Relaxed surfaces of SrSiCu2Se4 (P3121)

Miller indices refer to the conventional cell with roughly a = 6.3 Å, c = 15.8 Å. A slab's termination, or an adsorbate's site, needn't be the most stable one. Unless it was free, the lattice is the bulk crystal's, which may come from another functional.

A (01-12) slab with Se22Si6Sr6 beyond the crystal's formula (Cu24Se70Si18Sr18, net moment 4.3 μB), relaxed in r2SCAN+rVV10:
130
Lattice="6.3379 0 0 0 38.5087 0 0 0 28.4282" pbc="T T F"
Se 1.482 13.271 7.936
Se 1.535 32.63 7.924
Se 0.456 20.045 8.074
Se 0.285 1.11 8.3
Se 1.738 10.011 8.306
Se 3.119 22.753 8.342
Se 3.204 3.533 8.722
Se 1.806 16.832 9.196
Sr 5.051 17.723 9.217
Se 4.624 14.48 9.279
Si 1.797 21.275 9.309
Se 4.555 34.032 9.299
Se 1.711 36.28 9.295
Sr 4.955 37.203 9.354
Si 2.354 14.621 9.49
Si 2.264 34.041 9.455
Si 1.674 2.181 9.62
Se 1.895 25.845 9.697
Se 1.757 6.653 9.896
Se 4.738 28.188 9.921
Sr 5.993 31.356 9.85
Sr 6.101 11.698 9.976
Si 2.389 8.853 10.104
Sr 4.847 24.692 10.056
Se 4.672 8.882 10.227
Sr 4.806 5.746 10.381
Si 2.627 27.79 10.385
Se 3.168 19.948 10.673
Se 3.064 0.825 10.922
Se 0.438 22.401 10.908
Se 0.389 3.327 11.233
Cu 2.325 17.754 11.341
Cu 5.511 14.69 11.496
Se 1.402 33.439 11.55
Cu 5.439 34.123 11.533
Cu 2.226 37.08 11.481
Se 1.475 14.05 11.567
Se 1.461 29.219 11.644
Cu 4.761 21.406 11.718
Cu 1.499 24.416 11.735
Cu 4.661 2.324 11.931
Cu 1.547 5.391 11.944
Se 1.517 9.81 12.025
Se 4.493 16.772 12.131
Cu 5.619 28.133 12.168
Se 4.426 36.161 12.252
Cu 5.579 8.886 12.41
Cu 2.243 31.355 12.449
Se 4.552 32.003 12.517
Cu 2.286 11.992 12.56
Se 4.607 12.676 12.621
Se 3.542 23.405 12.598
Se 3.49 4.261 12.928
Se 6.33 25.893 12.886
Se 0.006 6.699 13.244
Sr 1.695 20.898 13.386
Sr 1.62 1.746 13.629
Se 1.344 17.698 13.574
Se 1.278 37.063 13.73
Si 5.428 17.957 13.84
Se 4.877 20.167 13.85
Si 5.358 37.285 14
Se 4.804 0.987 14.116
Si 4.921 24.522 14.057
Sr 2.916 14.922 14.214
Sr 2.848 34.177 14.214
Se 4.804 28.858 14.313
Si 4.921 5.323 14.371
Si 5.358 31.068 14.428
Se 4.877 9.678 14.579
Si 5.428 11.888 14.588
Se 1.278 31.291 14.699
Sr 1.62 28.098 14.799
Se 1.344 12.146 14.854
Sr 1.695 8.946 15.042
Se 0.006 23.146 15.184
Se 6.33 3.952 15.542
Se 3.49 25.584 15.5
Se 3.542 6.44 15.83
Se 4.607 17.169 15.807
Cu 2.286 17.853 15.868
Se 4.552 36.351 15.911
Cu 5.579 20.958 16.018
Cu 2.243 36.998 15.979
Se 4.426 32.193 16.176
Cu 5.619 1.712 16.26
Se 4.493 13.072 16.297
Se 1.517 20.035 16.403
Cu 1.547 24.454 16.484
Cu 4.661 27.521 16.498
Cu 1.499 5.429 16.693
Cu 4.761 8.439 16.711
Se 1.461 0.625 16.784
Cu 5.511 15.154 16.932
Se 1.475 15.795 16.861
Cu 2.226 31.274 16.947
Cu 5.439 34.231 16.896
Se 1.402 34.915 16.879
Cu 2.325 12.09 17.087
Se 0.389 26.518 17.195
Se 0.438 7.444 17.52
Se 3.064 29.02 17.506
Se 3.168 9.897 17.755
Si 2.627 2.054 18.043
Sr 4.806 24.099 18.047
Se 4.672 20.963 18.201
Si 2.389 20.992 18.325
Sr 4.847 5.153 18.372
Se 4.738 1.657 18.507
Sr 6.101 18.147 18.452
Se 1.757 23.192 18.532
Sr 5.993 36.997 18.578
Se 1.895 4 18.732
Si 1.674 27.664 18.808
Si 2.354 15.224 18.938
Si 2.264 34.312 18.973
Si 1.797 8.57 19.119
Se 4.624 15.365 19.15
Sr 4.955 31.15 19.075
Se 1.711 32.074 19.133
Se 4.555 34.322 19.129
Sr 5.051 12.122 19.211
Se 1.806 13.013 19.233
Se 3.204 26.312 19.706
Se 3.119 7.092 20.086
Se 1.738 19.834 20.122
Se 0.285 28.735 20.128
Se 0.456 9.8 20.354
Se 1.482 16.574 20.492
Se 1.535 35.724 20.505

A (01-12) slab with Se2Si2 beyond the crystal's formula (Cu16Se34Si10Sr8), relaxed in r2SCAN+rVV10:
68
Lattice="6.3379 0 0 0 19.2543 0 0 0 28.9279" pbc="T T F"
Se 1.837 6.42 7.811
Se 4.744 8.686 8.036
Si 2.618 2.771 8.092
Se 3.274 0.623 8.446
Sr 4.89 5.544 8.454
Si 2.647 8.351 8.515
Se 0.448 3.072 9.043
Se 1.491 9.83 9.684
Cu 4.359 2.194 9.874
Cu 1.445 5.127 9.89
Cu 2.575 18.298 10.011
Cu 5.652 8.844 10.245
Se 4.401 16.75 10.171
Se 4.607 12.871 10.467
Cu 2.741 11.477 10.845
Se 3.467 4.171 10.895
Se 0.011 6.626 11.102
Sr 1.508 1.631 11.64
Se 1.185 17.659 11.785
Si 5.228 17.914 11.876
Se 4.714 0.911 11.965
Si 4.944 5.274 12.273
Se 4.795 9.714 12.306
Sr 2.961 14.937 12.303
Si 5.345 11.962 12.363
Se 1.291 12.162 12.637
Sr 1.603 8.936 12.826
Se 6.313 3.877 13.409
Se 3.513 6.404 13.646
Se 4.494 17.229 13.941
Cu 2.166 17.829 14.009
Cu 5.481 1.658 14.127
Se 4.525 12.978 14.258
Cu 4.724 8.42 14.377
Cu 1.555 5.3 14.55
Se 1.356 0.742 14.67
Cu 2.312 12.062 14.801
Cu 5.335 15.145 14.919
Se 1.325 15.745 14.987
Se 0.344 7.315 15.282
Se 3.144 9.843 15.518
Sr 4.772 4.784 16.102
Se 4.46 1.558 16.291
Si 2.176 1.758 16.565
Se 1.626 4.006 16.622
Sr 6.129 18.038 16.625
Si 1.775 8.446 16.655
Se 1.545 12.809 16.963
Si 2.059 15.061 17.052
Se 4.354 15.315 17.143
Sr 4.677 12.089 17.288
Se 3.18 7.094 17.826
Se 0.298 9.548 18.033
Cu 5.91 2.243 18.083
Se 1.438 0.849 18.461
Cu 2.483 4.876 18.683
Se 1.232 16.225 18.757
Cu 5.744 14.676 18.917
Cu 4.614 8.593 19.038
Cu 1.19 11.525 19.054
Se 4.66 3.89 19.244
Se 3.617 10.648 19.885
Si 5.816 5.369 20.413
Sr 1.721 8.176 20.474
Se 0.105 13.097 20.482
Si 5.787 10.949 20.836
Se 1.575 5.034 20.892
Se 5.006 7.3 21.117
